Relaxed structures: amorphous SiO2/HfO2 with an oxide layer of 75% U and 25% Sr

Each slab has the added oxide between SiO2 below and HfO2 above. Learned potentials melted, quenched and relaxed it. DFT then relaxed only its middle, for up to 12 steps.

A slab (Hf24O116Si24Sr2U6), relaxed in r2SCAN:
172
Lattice="10.5 0 0 0 10.5 0 0 0 30" pbc="T T F"
O 2.17 0.05 5.143
O 9.89 1.242 5.102
O 4.675 0.869 5.168
O 7.197 1.579 5.345
O 4.207 8.718 5.504
O 5.341 3.475 5.623
Si 0.76 0.581 5.795
Si 3.661 10.243 5.772
Si 5.706 1.906 5.888
O 4.379 6.017 5.882
O 2.787 3.875 5.984
Si 8.631 1.666 6.095
Si 4.265 4.461 6.337
Si 4.683 7.5 6.495
O 0.191 9.733 6.502
O 1.183 1.843 6.72
O 8.65 3.185 6.684
O 0.354 4.46 6.653
O 6.298 7.531 6.756
Si 1.56 3.396 6.932
O 8.454 5.859 7.059
O 8.646 0.603 7.337
Si 9.352 4.511 7.288
O 3.704 10.429 7.398
O 5.608 1.663 7.505
Si 7.62 7.162 7.643
O 8.622 8.437 7.64
Si 9.533 9.768 7.644
O 3.813 7.754 7.85
O 4.452 4.374 7.961
Si 4.726 0.668 8.428
O 2.054 3.38 8.477
O 9.582 4.357 8.884
O 2.606 5.874 8.943
Si 3.204 4.388 9.049
O 10.207 9.946 9.086
O 7.248 6.796 9.176
Si 3.157 7.355 9.234
O 5.596 9.958 9.179
O 1.766 8.108 9.546
O 3.988 1.45 9.654
O 9.793 7.06 9.947
Si 9.22 3.955 10.395
Si 8.285 6.748 10.443
O 4.288 7.7 10.364
O 1.807 0.338 10.476
O 8.209 2.687 10.528
O 3.385 4.227 10.64
Si 0.702 7.524 10.638
Si 0.324 10.237 10.553
Si 3.145 1.055 11.037
U 5.764 9.09 11.031
O 0.142 3.671 11.127
O 8.424 5.23 11.112
O 9.824 0.791 11.233
O 7.161 0.242 11.28
Si 8.332 1.342 11.444
O 0.308 8.876 11.446
O 1.358 6.324 11.477
O 7.619 7.729 11.512
O 4.158 10.469 11.803
O 2.699 2.226 12.06
U 1.831 4.3 12.166
O 5.401 8.412 12.711
O 8.37 1.855 13.008
O 0.423 4.955 13.562
O 2.92 4.965 13.6
Sr 8.62 6.033 13.773
O 2.221 9.745 13.772
O 9.802 10.175 13.802
Si 9.378 1.207 14.089
O 0.203 2.122 14.342
U 3.93 9.606 14.261
O 0.165 7.68 14.465
O 3.091 7.44 14.758
Si 9.747 8.932 14.846
O 5.936 9.964 14.759
O 8.182 8.398 14.874
Hf 1.443 6.115 14.977
O 3.722 0.956 15.147
Sr 5.384 3.005 15.393
O 8.455 1.111 15.464
O 7.559 4.47 15.459
O 5.852 7.547 15.585
Si 6.786 8.853 15.651
Si 0.718 2.59 15.834
O 1.747 3.83 15.89
O 10.002 5.68 16.005
O 9.972 9.572 16.35
O 4.536 5.106 16.47
Hf 4.134 7.129 16.528
O 3.801 9.271 16.531
O 9.828 2.956 16.605
O 1.196 1.279 16.683
O 2.234 6.207 16.892
U 8.637 4.719 17.113
O 7.081 9.466 17.136
Hf 3.122 0.616 17.154
O 3.773 2.498 17.283
U 9.095 0.656 17.355
O 6.653 2.043 17.394
Hf 3.029 4.355 17.504
O 7.524 6.171 17.733
O 4.993 7.387 18.443
O 8.924 2.03 18.732
O 4.686 0.502 18.771
O 2.287 10.155 18.772
O 10.01 4.772 18.859
O 10.011 10.336 18.909
O 7.28 4.054 19.022
O 4.64 4.199 19.008
Hf 5.857 9.207 19.064
U 6.113 2.213 19.206
O 10.063 7.263 19.15
O 1.971 4.686 19.378
O 7.284 0.197 19.499
Hf 6.124 5.884 19.5
Si 0.686 5.907 19.564
O 1.853 7.076 19.697
Hf 1.023 8.877 19.675
O 7.058 7.86 19.927
O 2.683 2.185 20.524
Hf 3.348 0.278 20.617
Hf 8.974 0.728 20.625
Hf 8.902 3.915 20.556
Hf 3.455 3.979 20.67
Hf 8.796 7.367 20.688
O 7.769 5.629 20.825
O 7.618 2.33 20.869
O 5.106 2.355 20.922
O 4.986 9.517 20.873
O 9.808 9.232 21.05
O 10.169 2.294 21.067
O 4.96 5.576 21.073
O 10.402 5.671 21.066
O 1.987 9.501 21.212
O 3.769 0.524 22.732
O 9.02 0.521 22.725
O 3.778 4.017 22.731
O 9.029 4.01 22.727
O 3.771 7.526 22.735
O 9.023 7.52 22.728
O 1.047 0.521 22.926
O 6.297 0.519 22.927
O 1.056 4.018 22.919
O 6.306 4.019 22.919
O 1.049 7.52 22.926
O 6.298 7.521 22.929
Hf 5.185 2.271 23.214
Hf 10.435 2.27 23.211
Hf 5.189 5.768 23.215
Hf 10.44 5.766 23.21
Hf 5.182 9.272 23.22
Hf 10.434 9.271 23.212
Hf 2.518 0.521 24.316
Hf 7.77 0.519 24.312
Hf 2.522 4.018 24.313
Hf 7.773 4.015 24.31
Hf 2.52 7.52 24.317
Hf 7.773 7.518 24.312
O 1.371 2.274 24.741
O 3.813 2.271 24.688
O 6.623 2.272 24.74
O 9.063 2.265 24.685
O 1.376 5.768 24.739
O 3.817 5.769 24.684
O 6.629 5.766 24.74
O 9.068 5.765 24.678
O 1.371 9.271 24.739
O 3.812 9.276 24.692
O 6.624 9.269 24.742
O 9.064 9.27 24.683

A slab (Hf24O116Si24Sr2U6), relaxed in r2SCAN:
172
Lattice="10.5 0 0 0 10.5 0 0 0 30" pbc="T T F"
O 2.688 8.373 5.129
O 8.114 7.74 5.226
O 5.634 8.903 5.168
O 0.233 7.231 5.45
O 8.917 5.226 5.461
O 9.83 2.774 5.673
O 2.514 5.866 5.798
Si 4.132 8.754 5.83
O 1.936 1.716 5.949
O 7.098 3.295 5.877
Si 9.237 6.753 5.888
Si 1.753 7.309 5.976
Si 7.04 8.724 5.972
O 4.581 2.198 6.138
O 4.945 4.82 6.119
Si 8.638 3.799 6.174
O 7.721 10.191 6.192
O 3.812 10.216 6.438
O 10.269 0.332 6.545
Si 0.407 1.832 6.5
Si 5.612 3.394 6.542
Si 3.354 1.25 6.65
Si 3.883 5.871 6.694
O 4.424 7.41 6.718
Si 8.854 0.055 7.304
O 9.16 6.843 7.511
O 6.888 8.104 7.494
O 1.863 7.658 7.595
O 8.757 3.938 7.801
O 0.353 2.418 8.039
O 5.71 3.415 8.146
O 3.043 1.366 8.218
O 8.46 1.379 8.154
O 3.432 5.638 8.249
O 9.001 9.326 8.349
Si 8.254 7.881 8.366
Si 9.342 2.672 8.632
Si 2.546 6.866 8.873
O 3.439 7.959 9.618
Si 3.779 1.46 9.733
Si 5.649 3.686 9.716
O 7.865 7.079 9.738
O 1.394 6.348 9.85
O 5.258 2.129 10.081
O 7.025 4.464 10.096
O 9.302 2.615 10.232
O 3.994 10.428 10.16
O 4.436 4.524 10.449
O 9.591 5.244 10.405
Si 8.031 5.671 10.584
Si 3.153 9.162 10.638
O 2.868 2.31 10.806
O 1.592 9.577 10.819
Si 0.505 5.709 11.033
O 7.981 0.43 11.068
Si 9.07 1.585 11.45
O 1.403 4.494 11.63
O 6.255 8.94 11.814
O 10.485 0.923 11.868
O 8.824 8.659 11.961
U 3.354 3.889 12.13
O 3.658 8.639 12.074
Si 7.629 9.735 12.121
O 7.759 5.797 12.178
O 0.212 6.791 12.196
Si 1.088 10.299 12.2
O 5.168 6.566 12.611
Si 5.086 8.148 12.617
O 8.46 2.4 12.721
O 2.407 0.42 12.902
O 5.359 3.74 12.91
Si 9.945 8.006 12.923
O 0.515 9.185 13.22
O 5.098 0.966 13.285
Hf 6.433 5.334 13.532
O 7.562 10.452 13.596
O 3.045 5.122 13.652
O 2.98 2.716 14.001
O 5.065 8.698 14.156
U 7.094 1.937 14.25
O 9.223 7.578 14.275
U 3.745 0.543 14.496
O 7.434 3.882 14.702
O 6.534 6.797 15.069
O 2.139 0.039 15.421
U 2.918 4.057 15.63
O 5.587 1.679 15.661
Si 5.627 8.295 15.678
O 10.083 5.596 15.767
O 8.113 1.404 15.899
Hf 8.395 7.142 15.945
O 4.796 4.566 15.954
O 7.106 8.868 16.209
O 4.617 9.614 16.23
O 1.014 3.191 16.314
O 3.348 1.966 16.381
O 4.845 7.306 16.814
O 10.198 0.508 16.905
O 2.54 5.485 16.853
U 9.712 4.215 16.959
O 7.929 5.369 17.012
O 9.419 8.332 17.193
Hf 8.225 10.354 17.268
U 1.513 0.851 17.388
O 1.632 9.124 17.525
Hf 5.851 5.611 17.734
Hf 4.924 1.962 17.801
Hf 3.653 8.754 17.805
O 6.399 0.565 18.058
O 5.94 3.62 18.241
O 3.423 0.331 18.277
O 9.59 2.997 18.329
O 0.428 5.526 18.369
Hf 0.41 7.607 18.393
O 3.178 3.29 18.529
O 6.993 7.001 18.667
O 2.448 7.265 18.838
Hf 2.47 5.064 18.971
O 8.559 0.125 19.172
O 1.169 0.629 19.326
O 4.463 5.774 19.253
O 4.587 8.772 19.544
O 9.848 7.68 19.944
O 4.86 1.349 20.019
Hf 6.753 0.354 20.123
Hf 2.992 0.534 20.433
Hf 7.931 7.292 20.389
Hf 3.523 7.427 20.61
Sr 9.856 1.822 20.717
Sr 5.374 3.774 20.68
O 2.396 5.666 20.902
O 7.374 1.985 20.985
O 7.132 9.046 20.998
O 2.395 9.095 20.996
O 2.122 2.09 21.098
O 7.233 5.598 21.053
O 3.543 0.324 22.665
O 8.793 0.326 22.664
O 3.539 3.834 22.662
O 8.79 3.826 22.664
O 3.545 7.326 22.662
O 8.793 7.329 22.661
O 1.017 0.328 22.859
O 6.267 0.326 22.855
O 1.014 3.827 22.859
O 6.264 3.828 22.858
O 1.02 7.329 22.854
O 6.269 7.329 22.861
Hf 2.13 2.078 23.148
Hf 7.381 2.078 23.148
Hf 2.132 5.578 23.146
Hf 7.381 5.578 23.147
Hf 2.136 9.079 23.148
Hf 7.385 9.078 23.149
Hf 4.801 0.326 24.246
Hf 10.048 0.325 24.247
Hf 4.793 3.828 24.245
Hf 10.044 3.826 24.248
Hf 4.798 7.327 24.248
Hf 10.051 7.327 24.243
O 3.504 2.083 24.617
O 8.753 2.078 24.621
O 3.501 5.581 24.622
O 8.754 5.58 24.618
O 3.509 9.077 24.622
O 8.759 9.079 24.621
O 0.694 2.076 24.675
O 5.944 2.076 24.671
O 0.694 5.578 24.669
O 5.943 5.576 24.672
O 0.7 9.076 24.671
O 5.95 9.079 24.673

A slab (Hf24O116Si24Sr2U6), relaxed in r2SCAN:
172
Lattice="10.5 0 0 0 10.5 0 0 0 30" pbc="T T F"
O 8.064 9.692 5.128
O 6.904 7.275 5.37
O 8.141 2.042 5.569
O 1.685 6.778 5.639
O 9.667 7.594 5.644
O 1.143 9.414 5.633
O 4.306 6.373 5.766
Si 8.178 8.204 5.833
O 1.596 1.596 5.947
O 2.412 4.269 6.007
Si 8.206 0.493 6.123
Si 0.683 7.931 6.167
O 10.346 3.455 6.322
Si 2.838 5.842 6.293
Si 5.647 7.048 6.422
Si 0.858 0.258 6.515
O 9.749 0.4 6.637
Si 1.409 3.101 6.58
Si 8.802 3.103 6.646
O 8.108 4.556 6.821
O 6.993 0.261 7.218
O 5.395 8.51 7.151
O 7.948 8.412 7.454
O 6.148 6.028 7.57
O 0.767 7.976 7.797
O 2.857 6.079 7.887
Si 6.639 9.309 7.886
O 8.52 2.298 8.043
O 1.36 10.481 8.038
Si 7.375 5.182 8.138
O 1.627 2.932 8.167
O 8.418 6.234 8.863
Si 0.899 9.18 8.888
O 6.852 3.969 9.072
O 6.19 9.562 9.362
Si 7.977 2.853 9.497
Si 3.176 5.818 9.522
Si 1.635 3.504 9.613
O 9.995 8.721 9.648
O 0.487 4.63 9.688
O 3.084 4.194 9.839
Si 8.93 7.453 9.907
O 4.664 6.259 10.039
O 2.015 9.193 10.048
O 7.575 1.505 10.271
O 8.863 3.693 10.606
O 7.713 8.213 10.554
O 1.315 2.337 10.664
O 2.18 6.333 10.734
Si 9.95 4.87 10.916
Si 6.23 8.909 10.875
O 9.572 6.435 11.024
O 4.518 9.194 10.968
Si 3.032 9.599 11.198
O 3.077 0.68 11.64
Si 5.218 6.204 11.597
Si 7.441 1.071 11.82
O 6.21 4.911 11.758
O 6.58 10.205 11.918
Si 2.011 1.842 12.026
O 5.914 7.609 11.96
O 0.19 4.651 12.369
O 8.872 0.755 12.527
O 6.683 2.314 12.537
Hf 2.17 5.412 12.544
O 2.628 8.832 12.602
O 4.023 5.986 12.669
O 2.704 3.116 12.765
O 0.905 1.15 12.963
Si 6.477 3.867 12.967
O 0.07 9.185 13.235
Si 10.134 0.255 13.386
Si 1.47 8.485 13.687
Sr 4.93 9.538 13.68
O 7.816 4.341 13.754
O 1.369 6.849 13.787
O 5.144 3.916 13.913
O 7.102 8.653 14.324
U 9.604 5.022 14.644
O 4.521 1.43 14.719
O 10.12 3.22 14.691
O 2.352 4.569 14.757
O 9.002 6.773 14.779
O 9.876 0.465 14.984
U 3.589 3.109 14.982
O 2.05 9.034 15.114
O 7.15 1.067 15.178
O 1.89 1.427 15.691
O 6.232 6.349 15.825
Hf 8.784 2.069 15.889
U 7.386 8.03 16.034
O 5.929 3.188 16.246
O 5.565 9.549 16.267
O 8.43 4.173 16.444
O 0.113 5.447 16.521
Sr 2.189 6.597 16.459
O 4.029 4.88 16.585
U 1.101 0.047 16.662
U 5.758 1.047 16.66
O 8.506 9.416 16.937
O 3.932 1.956 17.059
O 10.21 1.692 17.202
O 0.611 8.774 17.294
U 5.843 4.891 17.36
O 7.684 1.675 17.603
O 8.132 6.996 17.708
Hf 9.298 5.187 18.06
O 2.308 0.357 18.427
O 5.297 6.618 18.424
O 5.301 0.479 18.667
O 5.121 3.47 18.831
Hf 9.329 8.626 18.752
O 10.309 6.788 18.946
O 2.341 3.445 18.982
O 7.398 4.611 18.971
O 10.295 10.445 18.954
Hf 9.163 1.634 19.089
O 9.938 3.532 19.058
Hf 3.61 1.943 19.158
O 2.754 6.21 19.623
O 7.81 9.543 19.647
Hf 4.483 6.973 20.201
O 7.55 1.828 20.296
Hf 1.042 3.349 20.425
Hf 6.349 3.503 20.417
O 2.457 8.696 20.39
Hf 1.371 10.342 20.378
Hf 6.285 10.499 20.395
Hf 1.143 7.022 20.465
O 2.377 1.584 20.731
O 10.347 1.7 20.845
O 10.374 8.708 20.788
O 5.21 8.804 20.848
O 5.074 1.833 20.864
O 5.213 5.239 20.935
O 0.302 5.188 20.97
O 1.162 3.486 22.542
O 1.166 6.982 22.542
O 6.417 6.976 22.547
O 1.162 10.479 22.541
O 6.411 10.485 22.549
O 6.417 3.483 22.55
O 3.887 3.482 22.735
O 9.138 3.486 22.746
O 3.89 6.982 22.743
O 9.138 6.986 22.738
O 3.886 10.485 22.744
O 9.132 10.482 22.733
Hf 5.002 1.734 23.033
Hf 10.248 1.732 23.022
Hf 5.004 5.231 23.03
Hf 10.253 5.236 23.027
Hf 5 8.733 23.03
Hf 10.252 8.736 23.023
Hf 2.414 3.482 24.126
Hf 7.666 3.483 24.136
Hf 2.414 6.981 24.129
Hf 7.667 6.982 24.131
Hf 2.411 10.482 24.128
Hf 7.665 10.482 24.13
O 1.115 1.732 24.494
O 6.368 1.736 24.509
O 8.81 1.728 24.55
O 1.116 5.237 24.504
O 3.558 5.228 24.549
O 6.369 5.232 24.508
O 1.119 8.734 24.498
O 6.371 8.732 24.5
O 3.556 1.737 24.554
O 8.812 5.237 24.555
O 3.56 8.731 24.554
O 8.813 8.735 24.551

A slab (Hf24O116Si24Sr2U6), relaxed in r2SCAN:
172
Lattice="10.5 0 0 0 10.5 0 0 0 30" pbc="T T F"
O 3.106 8.949 5.11
O 0.48 10.253 5.139
O 5.95 8.423 5.261
O 4.925 0.256 5.59
O 8.492 9.428 5.698
O 8.967 1.576 5.839
Si 4.584 9.181 5.788
Si 1.683 9.349 5.833
O 7.892 6.78 5.936
Si 9.61 0.079 6.017
Si 7.364 8.308 6.105
O 0.907 7.991 6.226
O 6.48 2.259 6.354
O 8.209 4.13 6.529
O 10.202 5.732 6.649
Si 5.309 1.259 6.794
Si 8.014 2.541 6.761
Si 8.597 5.654 6.88
O 2.145 10.183 7.145
O 3.987 2.076 7.163
Si 0.682 6.831 7.304
O 4.511 8.769 7.382
O 10.131 0.107 7.575
O 2.105 6.207 7.676
O 7.072 8.589 7.688
Si 1.116 0.447 8.138
O 5.833 0.377 8.057
O 1.533 2.036 8.123
O 8.243 2.182 8.333
Si 5.747 9.278 8.327
Si 3.064 2.583 8.361
O 3.358 4.165 8.429
O 8.265 6.064 8.43
O 0.012 7.313 8.709
Si 2.675 5.5 8.996
Si 9.204 6.76 9.504
O 1.229 10.238 9.564
O 3.812 6.402 9.774
O 3.525 1.928 9.853
Si 7.958 2.413 9.893
O 5.632 8.978 9.86
O 7.229 3.828 10.11
O 1.574 5.168 10.151
O 8.546 7.93 10.374
O 9.564 5.576 10.519
O 7.023 1.25 10.559
O 1.251 2.366 10.743
O 9.297 2.338 10.762
Si 1.125 9.819 11.101
Si 2.665 1.805 11.251
Si 0.421 5.278 11.284
O 5.851 5.606 11.314
Si 4.5 6.434 11.253
Si 5.665 9.224 11.434
O 1.874 8.432 11.45
O 10.03 9.742 11.509
Si 6.693 4.243 11.612
Si 8.73 8.757 11.743
Si 0.021 2.486 11.78
O 5.107 0.189 11.914
O 2.19 0.331 11.862
Si 6.194 1.46 11.945
O 5.616 2.979 11.937
O 4.765 7.941 11.902
O 7.19 9.281 12.014
O 0.232 4.043 12.284
O 3.436 5.802 12.327
O 0.641 6.47 12.377
O 3.106 2.563 12.616
O 7.783 4.328 12.72
O 0.031 1.657 13.12
O 8.97 7.947 13.111
O 7.09 1.252 13.293
U 2.076 7.46 13.303
Hf 3.442 4.193 13.767
O 0.642 8.843 14.249
Sr 8.89 3.102 14.341
O 3.318 8.375 14.4
O 5.17 4.487 14.464
O 2.16 5.752 14.465
Si 9.586 8.417 14.545
Sr 1.953 0.849 14.602
O 4.906 0.669 14.854
U 6.582 10.434 14.947
O 8.697 9.734 15.03
O 5.69 8.699 15.343
O 2.554 3.53 15.475
O 9.473 7.22 15.595
O 7.723 1.477 15.997
O 10.479 1.573 15.958
O 8.036 4.272 16.308
U 5.907 4.549 16.541
Hf 4.062 7.988 16.452
O 4.006 5.834 16.637
O 6.715 6.354 16.627
O 0.116 4.822 16.714
U 2.038 5.253 16.694
O 2.037 7.233 16.651
O 5.271 2.873 16.756
Hf 8.749 5.998 16.993
O 3.268 9.689 17.012
U 9.258 0.646 17.07
O 7.243 9.774 17.22
O 0.086 9.734 17.436
O 4.917 8.158 18.344
O 8.419 7.547 18.504
O 9.354 2.27 18.643
O 5.596 4.838 18.627
O 1.498 5.584 18.804
O 1.836 3.052 18.916
O 9.022 5.2 18.887
O 5.429 0.091 19.021
U 6.965 8.981 18.97
Hf 3.563 9.712 18.972
O 1.856 0.377 19.144
O 8.853 10.312 19.147
Hf 0.103 3.915 19.278
Hf 0.394 9.427 19.483
O 2.276 8.319 19.692
O 6.863 2.729 20.403
Hf 8.743 6.5 20.434
O 10.422 7.735 20.405
Hf 8.845 1.463 20.527
Hf 2.116 1.861 20.49
O 4.063 2.783 20.513
Hf 5.39 4.456 20.453
Hf 1.822 6.524 20.527
Hf 5.485 1.315 20.629
O 7.118 8.014 20.579
O 0.117 2.646 20.836
O 10.486 0.117 21.021
O 3.635 0.224 20.954
O 7.191 0.182 21.023
O 0.102 5.304 20.983
O 3.579 5.48 20.963
O 7.14 5.349 21.052
O 1.862 1.372 22.664
O 5.364 1.372 22.668
O 8.864 1.373 22.668
O 1.865 6.624 22.674
O 5.364 6.62 22.671
O 8.867 6.624 22.671
O 1.867 4.097 22.863
O 5.366 4.093 22.865
O 8.867 4.097 22.868
O 1.867 9.345 22.866
O 5.367 9.343 22.862
O 8.865 9.345 22.864
Hf 0.115 10.46 23.149
Hf 3.617 10.458 23.148
Hf 0.116 5.212 23.155
Hf 3.617 5.21 23.153
Hf 7.117 5.209 23.153
Hf 7.117 10.46 23.151
Hf 1.866 2.622 24.25
Hf 5.365 2.621 24.254
Hf 8.866 2.622 24.254
Hf 1.865 7.874 24.258
Hf 5.366 7.872 24.255
Hf 8.865 7.873 24.255
O 0.115 1.327 24.621
O 3.615 1.326 24.619
O 7.117 1.326 24.625
O 0.115 6.578 24.629
O 3.617 6.577 24.627
O 7.116 6.577 24.624
O 0.119 3.767 24.678
O 3.616 3.768 24.678
O 7.115 3.767 24.68
O 0.115 9.02 24.678
O 3.617 9.019 24.679
O 7.114 9.018 24.679

A slab (Hf24O116Si24Sr2U6), relaxed in r2SCAN:
172
Lattice="10.5 0 0 0 10.5 0 0 0 30" pbc="T T F"
O 5.563 3.87 5.102
O 8.309 4.967 5.116
O 2.836 3.386 5.336
O 0.028 6.51 5.375
O 0.514 9.245 5.491
O 0.252 3.848 5.599
O 1.137 1.319 5.794
Si 7.028 4.199 5.804
Si 9.777 5.136 5.838
O 6.629 0.207 5.996
O 9.182 0.542 6.015
O 7.637 2.713 6.012
Si 4.324 3.213 5.978
O 4.456 1.588 6.107
Si 1.472 2.885 6.072
Si 0.607 7.782 6.206
O 4.326 9.26 6.155
Si 0.201 0.11 6.327
Si 5.103 0.162 6.548
Si 7.81 1.194 6.512
O 2.194 7.564 6.524
O 6.644 5.121 7.099
Si 3.623 8.075 7.094
O 4.559 6.758 7.308
O 4.365 4.037 7.401
O 9.522 5.233 7.425
O 10.154 7.907 7.529
O 1.792 2.909 7.664
Si 5.218 5.362 7.867
O 0.399 10.289 7.948
O 7.838 1.337 8.114
O 5.194 0.178 8.156
O 3.38 8.829 8.52
Si 10.381 8.952 8.761
Si 9.468 4.872 8.988
O 10.378 1.986 9.142
Si 1.14 3.019 9.134
Si 4.603 9.654 9.246
Si 8.757 2.034 9.258
O 8.44 3.637 9.299
O 0.481 4.477 9.41
O 5.486 5.585 9.418
O 5.6 8.393 9.444
O 8.959 8.711 9.634
O 9.044 6.124 9.869
O 0.975 8.804 9.969
O 2.294 2.81 10.231
Si 5.515 6.983 10.226
O 8.405 1.153 10.539
Si 8.512 7.441 10.582
O 4.421 10.496 10.598
O 6.945 7.144 10.965
O 4.3 6.905 11.256
Si 1.357 8.638 11.561
O 1.647 7.019 11.705
Si 2.513 3.107 11.829
Si 4.763 0.771 12.001
Si 7.883 0.985 12.038
O 6.302 1.344 11.966
O 2.934 4.688 12.066
O 8.99 7.549 12.13
O 3.684 1.992 12.209
Si 3.051 6.329 12.211
O 2.596 9.359 12.284
O 1.004 2.837 12.441
O 0.159 9.379 12.419
O 8.035 9.941 12.561
O 8.897 1.916 12.913
O 6.22 5.237 12.954
Si 9.251 8.905 13
O 4.849 10.139 13.205
Si 10.198 2.796 13.413
Sr 6.141 7.772 13.353
O 3.497 7.007 13.605
O 9.509 4.228 13.831
O 5.987 2.718 14.287
U 7.024 4.435 14.403
U 3.295 9.206 14.392
O 3.184 3.218 14.603
O 9.088 8.632 14.563
O 0.204 2.326 14.886
O 7.5 6.486 14.906
O 1.666 8.877 15.199
O 3.119 0.547 15.363
O 4.749 8.159 15.556
U 4.387 2.479 15.747
O 5.261 4.662 15.73
O 5.761 0.638 15.896
O 8.004 3.691 16.005
Hf 9.957 3.929 15.956
O 9.893 5.944 16.308
O 8.758 0.753 16.369
U 8.646 7.503 16.408
Sr 0.831 0.499 16.511
U 4.93 6.416 17.043
O 7.299 8.854 17.05
O 3.149 6.199 17.138
U 7.128 0.79 17.274
O 3.112 2.883 17.319
O 6.774 6.27 17.302
O 10.118 8.54 17.28
O 5.9 2.579 17.51
O 10.482 2.979 17.566
O 5.755 10.472 18.839
O 8.024 1.979 18.895
O 5.073 7.6 18.93
O 1.046 10.161 18.944
O 4.934 4.93 18.977
O 8.431 7.393 19.01
Hf 3.142 3.707 19.128
O 1.395 4.893 19.143
O 8.432 9.973 19.163
O 8.45 4.504 19.27
Hf 10.087 8.812 19.313
Hf 6.76 8.605 19.369
Hf 6.548 3.382 19.479
Hf 10.331 3.497 19.48
O 1.767 2.413 19.809
O 4.579 2.465 19.858
O 10.418 7.232 20.512
Hf 1.337 0.668 20.628
Hf 5.033 0.71 20.646
Hf 8.445 6.006 20.613
Hf 4.872 6.241 20.643
Hf 8.362 0.84 20.678
O 10.033 1.941 20.722
O 3.138 7.245 20.723
Hf 1.567 6.099 20.766
O 6.715 7.226 20.877
O 6.714 1.997 20.996
O 3.201 10.411 21.045
O 3.24 4.701 21.1
O 6.635 4.734 21.079
O 6.667 9.877 21.12
O 10.136 9.925 21.139
O 10.188 4.763 21.177
O 1.427 0.633 22.781
O 4.931 0.631 22.78
O 8.43 0.635 22.781
O 1.435 5.883 22.794
O 4.934 5.882 22.794
O 8.437 5.888 22.8
O 1.431 3.357 22.985
O 4.934 3.356 22.983
O 8.433 3.36 22.989
O 1.435 8.604 22.978
O 4.933 8.601 22.978
O 8.434 8.606 22.986
Hf 3.183 4.471 23.274
Hf 6.683 4.474 23.279
Hf 10.184 4.474 23.282
Hf 3.184 9.72 23.26
Hf 6.682 9.719 23.264
Hf 10.185 9.722 23.262
Hf 1.43 1.881 24.369
Hf 4.931 1.881 24.367
Hf 8.43 1.882 24.37
Hf 1.437 7.137 24.376
Hf 4.934 7.135 24.377
Hf 8.436 7.138 24.382
O 3.181 0.589 24.732
O 6.68 0.587 24.737
O 10.178 0.587 24.737
O 3.186 5.84 24.749
O 3.181 3.029 24.798
O 6.68 3.029 24.802
O 10.181 3.028 24.803
O 6.684 5.84 24.754
O 10.191 5.841 24.757
O 3.185 8.285 24.797
O 6.682 8.283 24.798
O 10.188 8.284 24.796
